Relaxed surfaces of LaFe3B4O12 (R32)

Miller indices refer to the conventional cell with roughly a = 9.6 Å, c = 7.7 Å. A slab's termination, or an adsorbate's site, needn't be the most stable one. Unless it was free, the lattice is the bulk crystal's, which may come from another functional.

A (01-12) slab with OH added as an adsorbate (24 B, 18 Fe, 1 H, 6 La and 73 O atoms, net moment 1 μB), relaxed in r2SCAN+U with the first 32 atoms held:
122
Lattice="9.6424 0 0 0 12.2566 0 0 0 26.7354" pbc="T T F"
O 6.729 0.089 6.806
O 6.704 6.215 6.841
B 7.533 1.22 7.006
B 7.514 7.344 7.031
O 6.826 2.452 7.082
O 6.814 8.581 7.1
O 8.853 1.126 7.243
O 8.834 7.244 7.267
Fe 6.991 4.364 7.394
Fe 6.988 10.498 7.38
O 3.81 3.29 8.015
O 3.806 9.427 8.029
O 0.644 3.372 8.362
O 0.628 9.503 8.351
La 4.883 1.346 8.479
La 4.874 7.488 8.51
B 4.269 4.384 8.62
B 4.255 10.535 8.613
Fe 0.314 1.532 8.694
B 0.047 4.513 8.713
O 5.677 4.54 8.747
O 8.268 4.571 8.724
Fe 0.308 7.666 8.706
B 0.037 10.645 8.707
O 5.658 10.735 8.709
O 8.258 10.715 8.717
O 3.583 5.478 9.102
O 0.702 5.653 9.133
O 3.558 11.621 9.1
O 0.697 11.783 9.128
O 6.714 0.699 9.911
O 6.73 6.811 9.912
O 1.98 1.502 10.008
O 1.996 7.632 9.964
O 8.798 1.838 10.187
O 8.795 7.986 10.2
B 7.437 1.796 10.293
Fe 6.969 4.895 10.337
B 7.432 7.929 10.273
Fe 6.961 11.034 10.323
B 2.731 2.557 10.492
Fe 2.184 5.632 10.486
B 2.717 8.693 10.478
Fe 2.172 11.761 10.498
O 4.082 2.371 10.649
O 4.066 8.518 10.656
O 6.742 9.039 10.681
O 6.783 2.903 10.761
O 2.086 3.706 10.884
O 2.057 9.83 10.875
O 8.513 4.965 11.475
O 8.486 11.091 11.491
O 5.465 4.888 11.629
O 5.462 11.025 11.621
La 0.142 2.914 12.117
Fe 5.229 2.901 12.13
O 0.899 5.976 12.123
O 3.402 5.986 12.125
B 4.77 5.978 12.12
B 9.168 5.978 12.121
Fe 5.229 9.046 12.116
La 0.13 9.053 12.137
O 3.398 12.098 12.146
B 4.767 12.105 12.139
B 9.154 12.099 12.139
O 0.886 12.067 12.152
O 5.469 0.927 12.648
O 5.478 7.065 12.603
O 8.506 0.869 12.77
O 8.515 6.993 12.765
O 2.062 2.109 13.377
O 2.049 8.26 13.393
O 6.75 2.917 13.545
O 6.802 9.052 13.471
O 4.067 3.425 13.594
O 4.08 9.542 13.599
Fe 2.197 0.192 13.783
B 2.718 3.253 13.766
Fe 2.178 6.32 13.758
B 2.729 9.384 13.791
Fe 6.978 0.931 13.948
Fe 6.968 7.054 13.902
B 7.424 4.033 13.964
O 8.788 3.992 14.041
B 7.437 10.165 13.955
O 8.8 10.132 14.084
O 1.99 4.317 14.266
O 6.709 5.144 14.319
O 2.031 10.45 14.332
O 6.7 11.255 14.323
O 3.641 0.355 15.149
O 0.711 6.307 15.131
O 3.578 6.475 15.134
O 0.721 0.162 15.153
O 8.259 1.224 15.498
B 0.036 1.304 15.535
Fe 0.304 4.288 15.538
B 0.039 7.437 15.547
O 5.671 7.42 15.494
O 8.262 7.359 15.518
O 5.73 1.278 15.627
B 4.261 7.562 15.63
Fe 0.319 10.427 15.574
B 4.308 1.435 15.689
La 4.86 4.463 15.74
La 4.866 10.583 15.756
O 0.63 2.453 15.853
O 0.606 8.589 15.921
O 3.812 2.527 16.258
O 3.797 8.642 16.255
Fe 6.986 7.555 16.848
Fe 7.055 1.443 16.948
O 6.761 3.371 17.035
O 8.822 4.679 16.975
O 8.845 10.89 17.046
O 6.856 9.472 17.142
B 7.503 4.58 17.182
B 7.519 10.714 17.195
O 6.634 11.805 17.299
O 6.693 5.708 17.391
O 8.225 1.451 18.247
H 8.645 0.572 18.271

A (01-12) slab (24 B, 18 Fe, 6 La and 72 O atoms), relaxed in r2SCAN+U with the first 32 atoms held:
120
Lattice="9.6424 0 0 0 12.2566 0 0 0 26.7354" pbc="T T F"
O 6.729 0.089 6.806
O 6.704 6.215 6.841
B 7.533 1.22 7.006
B 7.514 7.344 7.031
O 6.826 2.452 7.082
O 6.814 8.581 7.1
O 8.853 1.126 7.243
O 8.834 7.244 7.267
Fe 6.991 4.364 7.394
Fe 6.988 10.498 7.38
O 3.81 3.29 8.015
O 3.806 9.427 8.029
O 0.644 3.372 8.362
O 0.628 9.503 8.351
La 4.883 1.346 8.479
La 4.874 7.488 8.51
B 4.269 4.384 8.62
B 4.255 10.535 8.613
Fe 0.314 1.532 8.694
B 0.047 4.513 8.713
O 5.677 4.54 8.747
O 8.268 4.571 8.724
Fe 0.308 7.666 8.706
B 0.037 10.645 8.707
O 5.658 10.735 8.709
O 8.258 10.715 8.717
O 3.583 5.478 9.102
O 0.702 5.653 9.133
O 3.558 11.621 9.1
O 0.697 11.783 9.128
O 6.714 0.699 9.911
O 6.73 6.811 9.912
O 1.987 1.506 9.991
O 1.996 7.632 9.968
O 8.798 1.836 10.188
O 8.795 7.987 10.204
B 7.437 1.796 10.293
Fe 6.975 4.896 10.337
B 7.432 7.929 10.275
Fe 6.964 11.031 10.321
B 2.73 2.562 10.484
Fe 2.183 5.633 10.488
B 2.717 8.694 10.482
Fe 2.17 11.764 10.491
O 4.081 2.383 10.647
O 4.065 8.518 10.663
O 6.738 9.038 10.681
O 6.784 2.903 10.762
O 2.078 3.706 10.882
O 2.056 9.832 10.876
O 8.517 4.958 11.481
O 8.492 11.082 11.485
O 5.474 4.89 11.634
O 5.461 11.024 11.619
La 0.142 2.903 12.117
Fe 5.227 2.909 12.127
O 0.901 5.978 12.129
O 3.405 5.975 12.129
B 4.772 5.976 12.126
B 9.171 5.973 12.127
La 0.142 9.041 12.147
Fe 5.227 9.048 12.123
O 0.879 12.102 12.131
O 3.393 12.103 12.13
B 4.76 12.104 12.126
B 9.148 12.1 12.128
O 5.462 0.93 12.629
O 5.475 7.064 12.616
O 8.489 0.86 12.767
O 8.513 6.985 12.772
O 2.062 2.119 13.384
O 2.083 8.246 13.381
O 6.754 2.917 13.548
O 6.799 9.051 13.47
O 4.072 3.431 13.6
O 4.088 9.567 13.613
Fe 2.178 0.188 13.766
B 2.722 3.258 13.776
Fe 2.19 6.318 13.766
B 2.735 9.389 13.777
Fe 6.959 0.921 13.926
Fe 6.97 7.056 13.911
B 7.432 4.027 13.973
B 7.437 10.16 13.955
O 8.796 3.979 14.055
O 8.798 10.128 14.07
O 2.001 4.321 14.289
O 6.721 5.138 14.34
O 1.996 10.447 14.274
O 6.704 11.25 14.34
O 0.703 0.173 15.13
O 0.708 6.303 15.124
O 3.568 0.333 15.16
O 3.593 6.471 15.155
O 5.664 1.247 15.533
O 8.26 1.24 15.53
B 0.04 1.311 15.546
Fe 0.31 4.294 15.55
B 0.049 7.443 15.54
O 5.681 7.437 15.498
O 8.27 7.382 15.524
B 4.258 1.424 15.645
B 4.271 7.571 15.635
Fe 0.315 10.427 15.562
La 4.873 4.459 15.753
La 4.879 10.6 15.78
O 0.626 2.456 15.901
O 0.64 8.586 15.893
O 3.803 2.524 16.24
O 3.804 8.658 16.248
Fe 6.993 1.462 16.867
Fe 6.995 7.595 16.854
O 8.84 4.718 16.993
O 8.853 10.838 17.013
O 6.821 3.379 17.154
B 7.519 4.617 17.221
O 6.829 9.508 17.172
B 7.532 10.741 17.244
O 6.706 5.746 17.407
O 6.725 11.871 17.438
